Relaxed point defects in WSr3O6 (R-3)

Each is one defect in a periodic cell, named by the atoms that it adds and removes. Nearby atoms may have rearranged, and its site needn't be the most stable one. Unless it was free, the lattice is the bulk crystal's, which may come from another functional.

O in place of one Sr atom (O37Sr17W6, charge +1, atomic moments summing to 0.9 μB), loosely relaxed in r2SCAN:
60
Lattice="4.9137 -8.5109 0 -4.9137 -8.5109 0 0 0 -11.4803" pbc="T T T"
O -0.934 -12.229 -10.842
O 1.683 -11.421 -10.667
O -0.578 -9.566 -10.562
O -3.628 -7.313 -10.641
O 0.677 -1.385 -10.4
Sr -2.536 -5.238 -9.975
Sr 1.007 -7.789 -9.943
Sr 1.665 -3.752 -9.915
O 3.637 -7.918 -9.829
W 0.045 -11.195 -9.623
Sr 3.436 -10.434 -9.145
Sr -2.396 -8.782 -9.072
O -0.549 -15.78 -8.795
O -0.993 -6.821 -8.767
O -0.602 -4.142 -8.743
O 0.642 -12.629 -8.564
O 1.109 -9.88 -8.567
O 1.505 -5.788 -8.625
O -1.553 -11.015 -8.495
O 3.741 -7.277 -7.611
W -0.051 -5.611 -7.625
O -3.429 -8.781 -6.758
O 3.951 -9.888 -6.703
O 0.501 -7.088 -6.457
O -1.69 -5.453 -6.501
Sr 0.796 -13.605 -6.414
O 0.844 -4.376 -6.39
Sr -2.429 -11.083 -6.262
Sr 1.456 -9.377 -6.264
W 0.029 -0.269 -5.556
Sr -1.548 -7.6 -5.287
Sr 2.299 -5.95 -5.231
Sr -1.067 -3.518 -5.19
O 1.457 -11.602 -5.084
O -1.003 -12.627 -5.001
O -0.658 -9.912 -4.983
O -4.116 -7.173 -4.852
O 3.277 -8.2 -4.83
O 0.589 -1.563 -4.447
W -0.029 -11.371 -3.881
O -0.993 -6.997 -2.958
O 1.606 -5.873 -2.94
O -0.627 -4.208 -2.901
O 0.998 -10.133 -2.792
O 0.595 -12.805 -2.729
O -1.557 -11.177 -2.717
Sr -3.361 -6.493 -2.489
Sr 2.476 -8.174 -2.402
Sr 0.959 -2.529 -2.203
W -0.014 -5.746 -1.83
Sr -1.483 -13.339 -1.422
Sr 2.425 -11.682 -1.441
Sr -0.853 -9.132 -1.426
O -3.344 -8.8 -1.423
O -0.556 -15.601 -1.129
O 3.876 -9.681 -0.927
O 0.676 -7.249 -0.861
O -1.62 -5.503 -0.823
O 0.989 -4.504 -0.72
W -4.617 -8.487 -0.157

O in place of one Sr atom (O37Sr17W6, charge +3, atomic moments summing to 0.9 μB), loosely relaxed in r2SCAN:
60
Lattice="4.9137 -8.5109 0 -4.9137 -8.5109 0 0 0 -11.4803" pbc="T T T"
O -1.045 -11.328 -11.058
O -0.753 -9.881 -10.771
O 1.599 -11.479 -10.574
O -3.71 -7.287 -10.491
O 0.694 -1.372 -10.363
O 3.544 -8.027 -10.105
Sr 1.019 -7.738 -9.987
Sr -2.421 -5.305 -10.003
Sr 1.562 -3.697 -9.91
W 0.16 -11.261 -9.372
Sr 3.538 -10.374 -9.067
Sr -2.469 -8.771 -9.001
O 4.064 -7.362 -8.908
O -0.947 -6.888 -8.784
O 1.499 -5.768 -8.715
O -0.614 -4.144 -8.748
O 0.524 -12.851 -8.612
O -1.519 -11.066 -8.502
O 1.031 -9.914 -8.497
O 3.22 -7.5 -7.909
W -0.017 -5.625 -7.624
O -3.448 -8.797 -6.742
O 3.961 -9.89 -6.63
O 0.563 -7.088 -6.491
O -1.654 -5.473 -6.547
O 0.871 -4.399 -6.423
Sr 0.849 -13.68 -6.344
Sr -2.423 -11.097 -6.198
Sr 1.526 -9.348 -6.118
W 0.062 -0.298 -5.469
Sr -1.512 -7.619 -5.322
Sr 2.302 -5.938 -5.16
O 1.487 -11.643 -5.124
Sr -1.03 -3.555 -5.148
O -0.953 -12.658 -5.03
O -0.619 -9.922 -4.99
O 3.332 -8.174 -4.77
O -4.052 -7.201 -4.83
O 0.64 -1.605 -4.396
W 0.014 -11.405 -3.898
O -0.934 -6.921 -3.023
O 1.056 -10.141 -2.85
O 1.675 -5.847 -2.862
O -1.539 -11.195 -2.776
O -0.575 -4.165 -2.842
O 0.62 -12.79 -2.7
Sr -3.333 -6.479 -2.5
Sr 2.523 -8.154 -2.349
Sr 0.983 -2.479 -2.108
W 0.016 -5.719 -1.825
Sr -0.855 -9.074 -1.673
Sr -1.459 -13.281 -1.414
Sr 2.454 -11.66 -1.428
O -3.301 -8.736 -1.335
O -0.496 -15.538 -1.124
O 3.904 -9.654 -0.892
O 0.622 -7.283 -0.855
O -1.598 -5.501 -0.824
O 1.038 -4.522 -0.663
W -4.626 -8.433 -0.115

O in place of one Sr atom (O37Sr17W6, charge -1, atomic moments summing to 0.9 μB), loosely relaxed in r2SCAN:
60
Lattice="4.9137 -8.5109 0 -4.9137 -8.5109 0 0 0 -11.4803" pbc="T T T"
O -0.981 -12.238 -10.816
O -0.595 -9.491 -10.686
O 1.577 -11.562 -10.571
O -3.833 -7.326 -10.585
O 3.382 -8.382 -10.487
O 0.63 -1.479 -10.363
Sr -2.466 -5.372 -10.08
Sr 1.106 -7.735 -10.001
Sr 1.572 -3.754 -9.976
W -0.084 -10.983 -9.779
Sr 3.428 -10.42 -9.128
Sr -2.573 -8.725 -9.068
O -0.973 -6.881 -8.817
O -0.654 -4.204 -8.765
O 1.507 -5.787 -8.669
O 0.405 -13.785 -8.577
O -1.567 -10.958 -8.574
O 1.019 -9.915 -8.595
O 0.524 -12.483 -8.226
W -0.052 -5.662 -7.634
O 3.876 -9.906 -6.794
O -3.347 -8.79 -6.789
O -0.7 -15.671 -6.696
O 0.511 -7.176 -6.527
O -1.64 -5.499 -6.494
O 0.881 -4.463 -6.429
Sr -2.5 -11.059 -6.199
Sr 1.472 -9.454 -6.218
Sr 0.845 -13.836 -6.113
W 4.841 -8.603 -5.718
Sr -1.573 -7.687 -5.297
Sr 2.391 -6.105 -5.333
Sr -1.009 -3.43 -5.255
O -1.027 -12.659 -4.952
O 1.476 -11.647 -5.01
O -0.632 -9.953 -4.952
O 0.602 -1.634 -4.679
O 3.23 -8.449 -4.638
O -3.963 -7.349 -4.614
W -0.03 -11.429 -3.839
O -0.982 -6.993 -3.011
O 1.606 -5.916 -2.994
O -0.641 -4.223 -2.956
O 0.592 -12.876 -2.712
O -1.555 -11.218 -2.683
O 0.95 -10.197 -2.707
Sr 2.461 -8.252 -2.356
Sr -3.386 -6.627 -2.351
Sr 0.923 -2.364 -2.385
W 0.013 -5.718 -1.924
Sr -0.963 -9.054 -1.575
Sr -1.521 -13.386 -1.456
Sr 2.454 -11.732 -1.456
O -3.365 -8.825 -1.273
O -0.597 -15.63 -1.238
O 3.959 -9.84 -1.199
O 0.619 -7.229 -0.879
O -1.606 -5.505 -0.849
O 1.002 -4.481 -0.803
W 0.009 -0.018 -0.041

O in place of one Sr atom (O37Sr17W6, charge -3, atomic moments summing to 0.8 μB), loosely relaxed in r2SCAN:
60
Lattice="4.9137 -8.5109 0 -4.9137 -8.5109 0 0 0 -11.4803" pbc="T T T"
O 2.372 -5.867 -11.024
O -0.811 -11.997 -10.94
O 1.788 -11.437 -10.6
O 3.477 -8.428 -10.454
O -3.769 -7.328 -10.52
O -0.464 -9.467 -10.437
O 0.744 -1.509 -10.39
Sr -2.528 -5.287 -9.96
Sr 1.183 -7.685 -9.946
Sr 1.767 -3.863 -9.901
W 0.13 -11.146 -9.57
Sr 3.536 -10.42 -9.086
Sr -2.402 -8.802 -9.098
O -0.977 -6.821 -8.715
O -0.557 -4.193 -8.707
O 0.677 -12.644 -8.546
O -1.488 -11.035 -8.457
O 1.188 -9.89 -8.495
O 1.582 -5.821 -8.345
W -0.055 -5.63 -7.534
O -3.358 -8.756 -6.788
O -0.695 -15.602 -6.697
O 3.886 -9.854 -6.729
Sr 0.79 -13.672 -6.356
O 0.451 -7.146 -6.361
O -1.679 -5.438 -6.416
O 0.827 -4.395 -6.277
Sr -2.521 -11.027 -6.168
Sr 1.476 -9.387 -6.175
W 4.854 -8.524 -5.693
Sr 2.385 -6.063 -5.291
Sr -1.614 -7.656 -5.242
Sr -1.038 -3.367 -5.178
O 1.458 -11.607 -5.05
O -1.017 -12.636 -4.969
O -0.647 -9.934 -4.948
O 3.244 -8.364 -4.587
O -3.969 -7.259 -4.622
O 0.612 -1.536 -4.617
W -0.025 -11.406 -3.83
O -1.018 -6.975 -2.992
O 1.59 -5.933 -2.946
O -0.667 -4.221 -2.946
O 0.627 -12.838 -2.726
O -1.551 -11.213 -2.698
O 0.966 -10.165 -2.715
Sr 2.471 -8.197 -2.26
Sr -3.348 -6.615 -2.342
Sr 0.941 -2.384 -2.347
W -0.024 -5.743 -1.875
Sr -1.487 -13.381 -1.397
Sr 2.484 -11.706 -1.428
Sr -0.915 -9.222 -1.299
O -3.285 -8.841 -1.253
O -0.487 -15.655 -1.231
O 4.009 -9.818 -1.201
O 0.499 -7.272 -0.882
O -1.642 -5.484 -0.802
O 0.942 -4.45 -0.803
W -4.825 -8.539 -0.005

O in place of one W atom (O37Sr18W5, charge +2), loosely relaxed in r2SCAN:
60
Lattice="4.9137 -8.5109 0 -4.9137 -8.5109 0 0 0 -11.4803" pbc="T T T"
O -0.285 -16.307 -11.075
O 1.553 -11.482 -10.686
O -1.019 -12.532 -10.63
O -0.672 -9.724 -10.597
O 0.724 -15.615 -10.245
O 3.44 -8 -10.237
Sr 1.462 -3.68 -10.111
Sr 0.857 -7.844 -10.031
Sr -2.482 -5.198 -9.985
W -0.032 -11.241 -9.587
Sr 3.31 -10.376 -9.182
Sr -2.464 -8.743 -9.118
Sr -1.059 -14.423 -8.867
O 1.471 -5.772 -8.896
O -1.037 -6.82 -8.839
O -0.619 -4.084 -8.796
O -1.69 -11.031 -8.554
O 1.017 -9.948 -8.55
O 0.594 -12.674 -8.443
W -0.019 -5.607 -7.655
O 3.919 -9.732 -6.873
O -3.301 -8.679 -6.828
O -0.634 -15.477 -6.732
O 0.59 -7.092 -6.621
O -1.555 -5.427 -6.55
O 0.978 -4.426 -6.543
Sr -2.418 -10.98 -6.222
Sr 1.524 -9.381 -6.189
Sr 0.957 -13.671 -6.116
W -4.911 -8.508 -5.732
Sr -1.506 -7.62 -5.275
Sr -0.94 -3.348 -5.349
Sr 2.431 -6.034 -5.227
O -0.959 -12.589 -4.969
O 1.574 -11.577 -4.967
O -0.559 -9.906 -4.9
O 0.625 -1.537 -4.731
O 3.329 -8.337 -4.624
O -3.904 -7.277 -4.616
W 0.041 -11.397 -3.838
O -0.583 -4.362 -3.05
O -1.045 -7.091 -2.923
O 1.668 -6.036 -2.929
O 0.616 -12.926 -2.73
O -1.493 -11.206 -2.668
O 1.053 -10.207 -2.657
Sr 1.012 -2.534 -2.543
Sr 2.559 -8.285 -2.27
Sr -3.398 -6.717 -2.266
W 0.013 -5.812 -1.911
Sr 2.501 -11.842 -1.519
Sr -0.868 -9.179 -1.471
Sr -1.501 -13.279 -1.434
O -3.399 -9.047 -1.06
O 0.665 -7.321 -0.884
O 0.985 -4.517 -0.853
O -0.681 -1.564 -0.884
O -1.584 -5.565 -0.803
O -0.638 -15.469 -0.708
O 0.682 -1.487 -0.309

O in place of one W atom (O37Sr18W5, charge -2, atomic moments summing to 1.7 μB), loosely relaxed in r2SCAN:
60
Lattice="4.9137 -8.5109 0 -4.9137 -8.5109 0 0 0 -11.4803" pbc="T T T"
O 1.569 -11.596 -10.68
O -0.624 -9.881 -10.657
O -1.017 -12.645 -10.624
O -3.977 -7.024 -10.551
O 3.038 -8.185 -10.127
O 0.686 -1.727 -10.063
Sr 0.758 -7.96 -9.958
Sr -2.423 -5.253 -10.009
Sr 1.504 -3.799 -9.975
W -0.004 -11.362 -9.565
Sr 3.46 -10.388 -9.299
Sr -2.599 -8.92 -9.276
Sr -0.987 -14.736 -9.121
O -1.091 -6.893 -8.689
O 1.481 -5.935 -8.689
O -0.643 -4.246 -8.684
O 0.637 -12.888 -8.522
O -1.586 -11.158 -8.486
O 0.969 -10.092 -8.506
W -0.063 -5.679 -7.573
O -0.66 -15.518 -6.796
O 3.92 -9.798 -6.805
O -3.34 -8.698 -6.841
O 0.547 -7.163 -6.46
O -1.569 -5.467 -6.379
O 0.927 -4.455 -6.441
Sr 0.914 -13.677 -6.212
Sr -2.508 -11 -6.247
Sr 1.538 -9.405 -6.222
W 4.899 -8.527 -5.736
Sr -1.558 -7.68 -5.278
Sr 2.427 -6.049 -5.247
Sr -0.941 -3.348 -5.227
O -1.002 -12.592 -5.061
O 1.536 -11.596 -5.059
O -0.61 -9.925 -5.062
O -3.933 -7.223 -4.664
O 0.636 -1.485 -4.665
O 3.307 -8.309 -4.648
W -0.02 -11.367 -3.91
O -0.896 -6.994 -3
O -0.569 -4.267 -2.996
O 1.722 -5.926 -2.913
O 0.546 -12.854 -2.811
O -1.536 -11.135 -2.759
O 0.987 -10.143 -2.836
Sr -3.299 -6.578 -2.351
Sr 2.611 -8.231 -2.215
Sr 0.85 -2.216 -2.171
W 0.071 -5.707 -1.906
Sr -1.517 -13.206 -1.458
Sr 2.419 -11.774 -1.527
Sr -0.77 -9.112 -1.506
O 3.751 -9.997 -1.403
O -3.034 -8.723 -1.365
O -0.44 -15.319 -0.935
O 0.655 -7.219 -0.818
O -1.529 -5.497 -0.813
O 1.033 -4.432 -0.829
O 0.124 -16.244 -0.005

O in place of one W atom (O37Sr18W5, charge -4), loosely relaxed in r2SCAN:
60
Lattice="4.9137 -8.5109 0 -4.9137 -8.5109 0 0 0 -11.4803" pbc="T T T"
O -0.394 -15.979 -11.299
O 1.453 -11.808 -10.783
O -0.538 -10.008 -10.827
O -1.126 -12.82 -10.654
O 0.758 -15.418 -10.577
O 0.691 -1.909 -10.591
Sr -2.677 -8.919 -10.064
Sr 1.472 -3.928 -9.987
Sr 3.397 -10.371 -9.949
Sr 0.728 -8.048 -9.861
Sr -2.501 -5.324 -9.948
W -0.107 -11.505 -9.638
Sr -1.084 -14.913 -8.973
O 2.764 -8.435 -8.924
O -1.766 -11.147 -8.706
O 1.416 -5.925 -8.712
O -0.714 -4.225 -8.706
O -1.111 -6.902 -8.648
O 0.526 -12.982 -8.531
O 0.776 -10.313 -8.524
W -0.083 -5.643 -7.588
O -3.254 -8.614 -6.699
O -0.59 -15.48 -6.642
Sr 1.828 -9.276 -6.618
O -0.723 -1.339 -6.622
O 0.599 -7.098 -6.457
O 0.963 -4.386 -6.505
Sr -2.456 -10.908 -6.408
O -1.518 -5.421 -6.322
Sr 0.984 -13.682 -6.183
W -4.805 -8.507 -5.581
Sr -1.461 -7.648 -5.256
Sr 2.47 -5.992 -5.262
O -0.969 -12.515 -5.219
O 1.633 -11.535 -5.187
O -0.504 -9.876 -5.234
Sr -0.824 -3.294 -5.146
O 3.341 -8.243 -4.6
O -3.802 -7.17 -4.528
O 0.687 -1.375 -4.398
W 0.052 -11.293 -4.076
O 0.572 -12.857 -2.993
O 1.094 -10.133 -2.975
O -0.82 -6.937 -2.973
O -1.429 -11.051 -2.894
O 1.73 -5.866 -2.937
O -0.578 -4.183 -2.896
Sr 2.57 -8.21 -2.295
Sr -3.229 -6.669 -2.203
W 0.115 -5.645 -1.865
Sr -1.481 -13.093 -1.565
Sr 2.329 -11.848 -1.611
Sr -0.643 -9.085 -1.606
Sr 0.711 -1.923 -1.589
O -0.538 -15.326 -1.125
O 3.374 -9.928 -0.973
O -2.788 -8.635 -1.045
O 1.107 -4.367 -0.858
O 0.736 -7.142 -0.76
O -1.47 -5.466 -0.743

O in place of one W atom (O37Sr18W5, charge -6), loosely relaxed in r2SCAN:
60
Lattice="4.9137 -8.5109 0 -4.9137 -8.5109 0 0 0 -11.4803" pbc="T T T"
O 1.653 -11.673 -10.798
O -0.934 -12.604 -10.677
O -0.381 -9.851 -10.719
O 2.988 -7.963 -10.59
Sr 3.745 -10.119 -10.397
O -3.627 -6.929 -10.276
Sr 0.857 -7.908 -9.903
Sr 1.639 -3.807 -9.884
Sr -2.285 -5.155 -9.829
W 0.162 -11.33 -9.608
Sr -2.534 -8.823 -9.406
Sr -0.78 -14.868 -9.348
O 0.793 -1.881 -9.139
O 1.215 -10.066 -8.634
O -0.467 -4.299 -8.601
O 0.726 -12.831 -8.517
O -1.368 -11.082 -8.523
O -0.92 -6.96 -8.503
O 1.634 -5.916 -8.501
W 0.037 -5.677 -7.467
O -0.721 -15.472 -6.797
O -3.345 -8.525 -6.76
O 3.924 -9.741 -6.688
Sr -2.705 -10.859 -6.523
O -1.588 -5.42 -6.361
Sr 1.566 -9.321 -6.327
O 0.925 -4.422 -6.259
Sr 0.872 -13.665 -6.211
O 0.588 -7.096 -6.222
W 4.864 -8.428 -5.678
O -1.108 -12.448 -5.326
O -0.705 -9.806 -5.318
Sr -1.003 -3.268 -5.295
O 1.467 -11.501 -5.213
Sr -1.645 -7.569 -5.136
Sr 2.493 -5.995 -5.117
O 3.271 -8.247 -4.587
O -4.011 -7.142 -4.62
O 0.622 -1.443 -4.623
W -0.169 -11.243 -4.118
O 0.311 -12.714 -3.078
O -1.696 -10.962 -2.989
O 0.867 -10.058 -3.032
O -0.753 -4.3 -3.023
O 1.451 -5.882 -2.913
O -1.179 -7.05 -2.762
Sr 0.702 -2.31 -2.294
Sr 2.657 -8.131 -1.895
W -0.113 -5.708 -1.843
O -0.688 -15.047 -1.669
Sr 2.147 -11.987 -1.732
Sr -1.62 -13.066 -1.539
Sr -0.711 -9.158 -1.532
O 3.489 -10.247 -1.397
Sr -3.497 -7.094 -1.206
O 0.87 -4.379 -0.772
O 0.501 -7.165 -0.745
O -1.637 -5.399 -0.705
O -4.239 -9.299 -0.56
O -2.746 -9.4 -0.447

O in place of one W atom (O37Sr18W5, charge +3, atomic moments summing to 0.9 μB), loosely relaxed in r2SCAN:
60
Lattice="4.9137 -8.5109 0 -4.9137 -8.5109 0 0 0 -11.4803" pbc="T T T"
O -0.261 -16.346 -11.087
O 1.561 -11.454 -10.682
O -0.996 -12.562 -10.617
O -0.688 -9.734 -10.603
O 0.748 -15.679 -10.272
O 3.467 -8.057 -10.279
Sr 1.489 -3.73 -10.058
Sr 0.862 -7.858 -10.003
Sr -2.474 -5.194 -9.967
W -0.034 -11.245 -9.582
Sr 3.277 -10.401 -9.097
Sr -2.426 -8.727 -9.071
Sr -1.035 -14.459 -8.89
O 1.492 -5.799 -8.858
O -1.023 -6.809 -8.834
O -0.602 -4.08 -8.787
O -1.702 -11.042 -8.567
O 0.974 -9.948 -8.525
O 0.602 -12.682 -8.45
W -0.019 -5.609 -7.636
O 3.897 -9.729 -6.851
O -3.312 -8.672 -6.824
O -0.637 -15.479 -6.743
O 0.573 -7.087 -6.592
O -1.567 -5.424 -6.552
O 0.969 -4.417 -6.528
Sr -2.416 -10.975 -6.245
Sr 1.504 -9.364 -6.168
Sr 0.939 -13.659 -6.129
W -0.004 -17.005 -5.734
Sr -0.972 -3.34 -5.369
Sr -1.519 -7.608 -5.273
Sr 2.426 -6.026 -5.241
O 1.55 -11.572 -4.964
O -0.985 -12.57 -4.942
O -0.585 -9.899 -4.873
O 0.622 -1.536 -4.742
O 3.326 -8.319 -4.621
O -3.914 -7.269 -4.614
W 0.032 -11.386 -3.842
O -0.629 -4.344 -3.036
O -1.02 -7.076 -2.912
O 1.652 -5.96 -2.924
O 0.606 -12.921 -2.718
O 1.075 -10.191 -2.662
Sr 1.081 -2.65 -2.702
O -1.463 -11.189 -2.609
Sr 2.539 -8.237 -2.319
Sr -3.386 -6.662 -2.316
W 0.001 -5.791 -1.886
Sr 2.455 -11.852 -1.512
Sr -0.808 -9.163 -1.468
Sr -1.499 -13.282 -1.401
O -3.426 -9.143 -1.114
O -0.605 -1.572 -0.963
O 0.687 -7.275 -0.867
O -1.594 -5.57 -0.793
O 0.955 -4.453 -0.845
O -0.592 -15.525 -0.73
O 0.644 -1.444 -0.369

O in place of one W atom (O37Sr18W5, charge +1, atomic moments summing to 0.9 μB), loosely relaxed in r2SCAN:
60
Lattice="4.9137 -8.5109 0 -4.9137 -8.5109 0 0 0 -11.4803" pbc="T T T"
O 4.439 -7.79 -11.188
O 1.583 -11.466 -10.665
O -0.972 -12.55 -10.65
O -0.657 -9.738 -10.602
O 3.261 -8.076 -10.417
Sr 1.539 -3.716 -10.06
Sr 0.862 -7.837 -10.038
Sr -2.393 -5.162 -9.955
O -3.809 -7.033 -9.859
W -0.018 -11.253 -9.579
Sr 3.325 -10.335 -9.18
Sr -0.908 -14.601 -9.026
Sr -2.391 -8.702 -9.04
O -0.934 -6.787 -8.797
O 1.556 -5.778 -8.807
O -0.52 -4.038 -8.721
O -1.68 -11.055 -8.56
O 1.02 -9.934 -8.543
O 0.585 -12.655 -8.42
W 0.041 -5.599 -7.618
O 3.924 -9.728 -6.875
O -3.273 -8.68 -6.767
O -0.617 -15.496 -6.745
O 0.604 -7.084 -6.541
O -1.541 -5.422 -6.541
O 1.002 -4.422 -6.453
Sr 0.956 -13.674 -6.152
Sr -2.408 -10.985 -6.226
Sr 1.529 -9.373 -6.192
W -4.902 -8.503 -5.722
Sr -0.948 -3.341 -5.356
Sr -1.508 -7.598 -5.239
Sr 2.47 -6.038 -5.233
O -0.95 -12.589 -4.984
O 1.57 -11.576 -4.971
O -0.557 -9.901 -4.91
O 0.62 -1.549 -4.734
O 3.323 -8.345 -4.626
O -3.928 -7.266 -4.592
W 0.034 -11.4 -3.842
O -0.627 -4.372 -3.057
O -1.095 -7.1 -2.9
O 1.621 -6.008 -2.944
O 0.59 -12.922 -2.73
O -1.511 -11.206 -2.694
O 1.02 -10.211 -2.651
Sr 0.998 -2.575 -2.577
Sr 2.52 -8.289 -2.283
Sr -3.463 -6.733 -2.211
W -0.027 -5.811 -1.906
Sr 2.471 -11.841 -1.511
Sr -0.91 -9.186 -1.462
Sr -1.544 -13.282 -1.448
O -3.445 -9.063 -1.152
O -0.744 -1.525 -1.124
O 0.615 -7.318 -0.89
O -0.794 -15.489 -0.836
O -1.613 -5.547 -0.808
O 0.949 -4.521 -0.827
O 0.553 -1.442 -0.423

O in place of one W atom (O37Sr18W5, charge -1, atomic moments summing to 2.5 μB), loosely relaxed in r2SCAN:
60
Lattice="4.9137 -8.5109 0 -4.9137 -8.5109 0 0 0 -11.4803" pbc="T T T"
O 1.544 -11.593 -10.669
O -0.649 -9.874 -10.657
O -1.039 -12.65 -10.62
O -4.009 -7.006 -10.533
O 0.62 -1.725 -10.357
O 3.058 -8.198 -10.127
Sr 0.754 -7.961 -9.971
Sr -2.437 -5.255 -9.994
Sr 1.495 -3.847 -9.999
W -0.04 -11.361 -9.565
Sr 3.399 -10.41 -9.285
Sr -2.612 -8.898 -9.319
Sr -1.003 -14.731 -9.083
O -1.099 -6.901 -8.706
O 1.48 -5.945 -8.727
O -0.622 -4.233 -8.714
O 0.594 -12.865 -8.502
O -1.668 -11.121 -8.527
O 0.944 -10.096 -8.502
W -0.055 -5.685 -7.591
O -3.349 -8.737 -6.869
O -0.664 -15.527 -6.776
O 3.922 -9.805 -6.816
O 0.563 -7.159 -6.487
O 0.945 -4.464 -6.471
O -1.564 -5.466 -6.416
Sr 0.917 -13.681 -6.202
Sr -2.482 -11.008 -6.225
Sr 1.546 -9.408 -6.214
W -0.007 -0.028 -5.737
Sr -1.545 -7.684 -5.312
Sr 2.437 -6.056 -5.238
Sr -0.92 -3.367 -5.241
O -0.98 -12.593 -5.023
O 1.556 -11.596 -5.035
O -0.585 -9.921 -5.025
O -3.904 -7.244 -4.684
O 0.634 -1.496 -4.655
O 3.322 -8.33 -4.624
W 0.007 -11.368 -3.89
O -0.897 -6.961 -3.024
O -0.567 -4.218 -2.972
O 1.724 -5.934 -2.911
O 0.57 -12.854 -2.786
O 1.043 -10.155 -2.788
O -1.514 -11.122 -2.739
Sr -3.288 -6.586 -2.378
Sr 2.594 -8.208 -2.197
Sr 0.891 -2.218 -2.166
W 0.069 -5.696 -1.911
Sr -1.503 -13.204 -1.466
Sr 2.408 -11.813 -1.491
Sr -0.772 -9.092 -1.516
O -3.036 -8.713 -1.314
O 3.781 -9.977 -1.129
O -0.435 -15.32 -0.965
O 0.656 -7.206 -0.828
O -1.528 -5.499 -0.814
O 1.045 -4.419 -0.84
O 0.12 -16.227 -0.012

O in place of one W atom (O37Sr18W5, charge -3, atomic moments summing to 0.9 μB), loosely relaxed in r2SCAN:
60
Lattice="4.9137 -8.5109 0 -4.9137 -8.5109 0 0 0 -11.4803" pbc="T T T"
O -0.395 -15.931 -11.266
O 1.394 -11.751 -10.776
O -0.588 -9.97 -10.816
O 0.453 -1.906 -10.778
O 0.771 -15.384 -10.608
O -1.185 -12.813 -10.616
Sr -2.769 -8.955 -10.152
Sr 1.383 -3.9 -10.049
Sr -2.533 -5.297 -9.934
Sr 0.672 -8.019 -9.848
Sr 3.281 -10.437 -9.695
W -0.184 -11.472 -9.631
Sr -1.124 -14.897 -8.986
O 2.692 -8.417 -8.867
O -1.888 -11.065 -8.77
O 1.374 -5.88 -8.779
O -1.144 -6.864 -8.663
O -0.75 -4.177 -8.682
O 0.455 -12.944 -8.519
O 0.7 -10.312 -8.475
W -0.088 -5.628 -7.59
O -3.258 -8.615 -6.736
O -0.738 -1.337 -6.669
O -0.591 -15.486 -6.645
Sr 1.794 -9.264 -6.569
O 0.595 -7.083 -6.495
O 0.983 -4.389 -6.524
Sr -2.419 -10.902 -6.383
O -1.524 -5.412 -6.327
Sr 0.979 -13.672 -6.18
W -4.805 -8.506 -5.63
Sr -1.469 -7.643 -5.264
Sr 2.476 -5.996 -5.251
O 1.639 -11.532 -5.156
Sr -0.824 -3.297 -5.179
O -0.939 -12.52 -5.138
O -0.469 -9.858 -5.125
O 3.351 -8.286 -4.603
O -3.809 -7.2 -4.536
O 0.733 -1.421 -4.466
W 0.097 -11.307 -4.016
O -0.8 -6.922 -2.985
O 0.644 -12.854 -2.924
O 1.17 -10.173 -2.869
O 1.781 -5.924 -2.933
O -0.519 -4.185 -2.918
O -1.406 -11.068 -2.837
Sr 2.637 -8.219 -2.281
Sr -3.206 -6.683 -2.206
W 0.159 -5.666 -1.877
Sr 0.904 -2.027 -1.923
Sr 2.429 -11.868 -1.555
Sr -0.618 -9.071 -1.603
Sr -1.42 -13.128 -1.529
O -0.522 -15.363 -1.108
O -2.799 -8.694 -1.119
O 3.606 -9.95 -0.873
O 1.161 -4.365 -0.905
O 0.781 -7.156 -0.772
O -1.414 -5.474 -0.727

O in place of one W atom (O37Sr18W5, charge -5, atomic moments summing to 0.9 μB), loosely relaxed in r2SCAN:
60
Lattice="4.9137 -8.5109 0 -4.9137 -8.5109 0 0 0 -11.4803" pbc="T T T"
O 1.487 -11.653 -10.841
O -0.501 -9.786 -10.66
O -1.026 -12.603 -10.648
O 2.895 -7.924 -10.622
O -3.658 -6.902 -10.392
Sr 3.363 -10.115 -10.147
Sr 1.546 -3.749 -9.983
Sr 0.762 -7.836 -9.905
Sr -2.341 -5.116 -9.853
W 0.028 -11.315 -9.606
Sr -0.816 -14.859 -9.389
O 0.628 -1.702 -9.399
Sr -2.547 -8.713 -9.332
O 1.16 -10.061 -8.656
O 1.583 -5.84 -8.595
O -0.506 -4.186 -8.574
O 0.646 -12.78 -8.506
O -1.512 -11.04 -8.523
O -0.987 -6.843 -8.549
W 0.04 -5.618 -7.489
O -0.669 -15.508 -6.861
O 3.978 -9.78 -6.816
O -3.281 -8.628 -6.822
Sr -2.551 -10.913 -6.319
Sr 1.591 -9.363 -6.343
O 0.614 -7.108 -6.341
O -1.553 -5.409 -6.342
O 0.98 -4.433 -6.273
Sr 0.9 -13.678 -6.22
W -0.019 -16.987 -5.746
Sr -0.961 -3.272 -5.304
O -1.022 -12.519 -5.186
O -0.61 -9.831 -5.207
Sr -1.595 -7.581 -5.156
O 1.517 -11.522 -5.137
Sr 2.522 -6.066 -5.108
O 3.3 -8.34 -4.688
O -3.982 -7.181 -4.704
O 0.644 -1.47 -4.656
W -0.071 -11.284 -4.009
O 1.385 -5.974 -2.967
O -0.722 -4.252 -3.025
O 0.439 -12.719 -2.925
O -1.653 -11.016 -2.947
O 0.908 -10.061 -2.897
O -1.261 -7.03 -2.773
Sr 0.715 -2.305 -2.243
W -0.131 -5.721 -1.875
O -0.774 -15.086 -1.82
Sr 2.281 -11.844 -1.687
Sr 2.598 -8.165 -1.724
Sr -1.637 -13.08 -1.537
Sr -0.816 -9.168 -1.493
Sr -3.523 -6.817 -1.417
O 3.704 -10.171 -1.106
O -3.131 -9.074 -0.924
O 0.897 -4.471 -0.812
O 0.41 -7.19 -0.75
O -1.645 -5.325 -0.718
O -3.068 -10.242 -0.087
